Relaxed crystal structures

Au2VSb (I4/mmm), relaxed in r2SCAN+rVV10:
{"group": "I4/mmm", "cell": {"a": 5.236, "c": 5.581}, "sites": [["Au", "4d", 0, 0.5, 0.25], ["V", "2a", 0, 0, 0], ["Sb", "2b", 0, 0, 0.5]]}

VSb (P4/nmm), relaxed in r2SCAN+rVV10:
{"group": "P4/nmm", "origin": 1, "cell": {"a": 3.549, "c": 6.821}, "sites": [["V", "2a", 0, 0, 0], ["Sb", "2c", 0, 0.5, 0.3149]]}

Au2VSb (C2/m), relaxed in r2SCAN+rVV10:
{"group": "C2/m", "cell": {"a": 37.129, "b": 4.36, "c": 5.692, "beta": 93.12}, "sites": [["V", "2a", 0, 0, 0], ["V", "2c", 0, 0, 0.5], ["Sb", "4i", 0.5259, 0, 0.2591], ["Sb", "4i", 0.0652, 0, 0.773], ["V", "4i", 0.5905, 0, 0.0267], ["V", "4i", 0.5904, 0, 0.537], ["Sb", "4i", 0.112, 0, 0.2904], ["Au", "4i", 0.653, 0, 0.8038], ["Au", "4i", 0.6592, 0, 0.3038], ["Au", "4i", 0.193, 0, 0.0729], ["Au", "4i", 0.1909, 0, 0.5766], ["Au", "4i", 0.734, 0, 0.3587], ["Au", "4i", 0.7296, 0, 0.8595]]}

Au2VSb (P-1), relaxed in r2SCAN+rVV10:
{"group": "P-1", "cell": {"a": 3.975, "b": 5.764, "c": 20.112, "alpha": 89.59, "beta": 86.66, "gamma": 89.95}, "sites": [["Au", "2i", 0.0005, 0.2473, 0.4993], ["Au", "2i", 0.0445, 0.2384, 0.3449], ["Au", "2i", 0.0445, 0.7458, 0.3534], ["Au", "2i", 0.4373, 0.512, 0.7251], ["Au", "2i", 0.4768, 0.9994, 0.5766], ["Au", "2i", 0.4783, 0.5043, 0.5736], ["V", "2i", 0.1819, 0.4955, 0.091], ["V", "2i", 0.1866, 0.9993, 0.09], ["V", "2i", 0.4342, 0.0076, 0.7233], ["Sb", "2i", 0.0829, 0.749, 0.2068], ["Sb", "2i", 0.3005, 0.2522, 0.9737], ["Sb", "2i", 0.3321, 0.7589, 0.8427]]}

Au2VSb (P-1), relaxed in r2SCAN+rVV10:
{"group": "P-1", "cell": {"a": 4.016, "b": 5.832, "c": 19.758, "alpha": 89.69, "beta": 85.11, "gamma": 89.98}, "sites": [["Au", "2i", 0.0011, 0.2512, 0.4973], ["Au", "2i", 0.0623, 0.7495, 0.3527], ["Au", "2i", 0.406, 0.4978, 0.7239], ["Au", "2i", 0.4068, 0.0097, 0.7211], ["Au", "2i", 0.4677, 0.5027, 0.5764], ["Au", "2i", 0.4681, 0.9955, 0.5754], ["V", "2i", 0.0612, 0.2529, 0.3548], ["V", "2i", 0.1754, 0.0002, 0.0901], ["V", "2i", 0.1747, 0.4974, 0.0923], ["Sb", "2i", 0.1206, 0.2357, 0.2116], ["Sb", "2i", 0.3016, 0.7467, 0.9728], ["Sb", "2i", 0.3521, 0.2464, 0.8462]]}

Au2VSb (P21/m), relaxed in r2SCAN+rVV10:
{"group": "P2_1/m", "cell": {"a": 5.782, "b": 4.207, "c": 18.747, "beta": 94.86}, "sites": [["V", "2e", 0.0463, 0.25, 0.1], ["V", "2e", 0.5097, 0.25, 0.1002], ["Sb", "2e", 0.2587, 0.75, 0.0284], ["Sb", "2e", 0.7875, 0.75, 0.1353], ["Sb", "2e", 0.316, 0.25, 0.2321], ["Au", "2e", 0.8177, 0.25, 0.2347], ["Au", "2e", 0.1026, 0.75, 0.3091], ["Au", "2e", 0.5958, 0.75, 0.3123], ["V", "2e", 0.3676, 0.25, 0.3853], ["Au", "2e", 0.8673, 0.25, 0.3879], ["Au", "2e", 0.1257, 0.75, 0.4603], ["Au", "2e", 0.6165, 0.75, 0.4636]]}

Au2VSb (Pmma), relaxed in r2SCAN+rVV10:
{"group": "Pmma", "cell": {"a": 5.719, "b": 4.25, "c": 62.675}, "sites": [["V", "2a", 0, 0, 0], ["V", "4j", 0.0001, 0.5, 0.054], ["V", "4i", 0.0002, 0, 0.1079], ["V", "4j", -0.0009, 0.5, 0.1619], ["V", "4i", 0.0031, 0, 0.2154], ["V", "2e", 0.25, 0, 0.7032], ["Sb", "2f", 0.25, 0.5, 0.016], ["Sb", "2e", 0.25, 0, 0.0699], ["Sb", "2f", 0.25, 0.5, 0.1239], ["Sb", "2e", 0.25, 0, 0.1776], ["Sb", "2f", 0.25, 0.5, 0.2331], ["Sb", "2e", 0.25, 0, 0.962], ["Sb", "2f", 0.25, 0.5, 0.9081], ["Sb", "2e", 0.25, 0, 0.8541], ["Sb", "2f", 0.25, 0.5, 0.8001], ["Sb", "2e", 0.25, 0, 0.7468], ["Au", "4j", 0.0041, 0.5, 0.2724], ["Au", "2e", 0.25, 0, 0.2953], ["Au", "4j", -0.0034, 0.5, 0.3176], ["Au", "2e", 0.25, 0, 0.3411], ["Au", "2e", 0.25, 0, 0.6593], ["Au", "4j", -0.0005, 0.5, 0.3635], ["Au", "2e", 0.25, 0, 0.3863], ["Au", "2e", 0.25, 0, 0.6134], ["Au", "4j", -0.0003, 0.5, 0.4091], ["Au", "2e", 0.25, 0, 0.4318], ["Au", "2e", 0.25, 0, 0.568], ["Au", "4j", 0.0001, 0.5, 0.4546], ["Au", "2e", 0.25, 0, 0.4772], ["Au", "2e", 0.25, 0, 0.5226], ["Au", "2d", 0, 0.5, 0.5]]}

Au2VSb (I4/mmm), relaxed in r2SCAN+rVV10:
{"group": "I4/mmm", "cell": {"a": 4.058, "c": 8.941}, "sites": [["Au", "4d", 0, 0.5, 0.25], ["V", "2a", 0, 0, 0], ["Sb", "2b", 0, 0, 0.5]]}

Au2VSb (C2/m), relaxed in r2SCAN+rVV10:
{"group": "C2/m", "cell": {"a": 13.79, "b": 3.935, "c": 5.695, "beta": 86.66}, "sites": [["Au", "4i", 0.9788, 0, 0.2501], ["V", "4i", 0.5975, 0, 0.0225], ["Au", "4i", 0.6258, 0, 0.5009], ["Sb", "4i", 0.2158, 0, 0.2118]]}

Au2VSb (I4/mcm), relaxed in r2SCAN+rVV10:
{"group": "I4/mcm", "cell": {"a": 6.886, "c": 12.931}, "sites": [["Au", "16l", 0.1501, 0.6501, 0.1757], ["V", "8f", 0, 0, 0.0991], ["Sb", "8h", 0.3279, 0.8279, 0]]}

Au2VSb (Pmmn), relaxed in r2SCAN+rVV10:
{"group": "Pmmn", "origin": 2, "cell": {"a": 4.124, "b": 4.136, "c": 17.585}, "sites": [["Au", "2a", 0.25, 0.25, 0.0829], ["Au", "2a", 0.25, 0.25, 0.2948], ["Au", "2a", 0.25, 0.25, 0.7053], ["Au", "2b", 0.25, 0.75, 0.5846], ["V", "2b", 0.25, 0.75, 0.1912], ["V", "2b", 0.25, 0.75, 0.8086], ["Sb", "2a", 0.25, 0.25, 0.922], ["Sb", "2b", 0.25, 0.75, 0.427]]}

VAuSb (P4/nmm), relaxed in r2SCAN+rVV10:
{"group": "P4/nmm", "origin": 2, "cell": {"a": 4.156, "c": 6.67}, "sites": [["V", "2a", 0.75, 0.25, 0], ["Au", "2c", 0.25, 0.25, 0.7207], ["Sb", "2c", 0.25, 0.25, 0.2953]]}
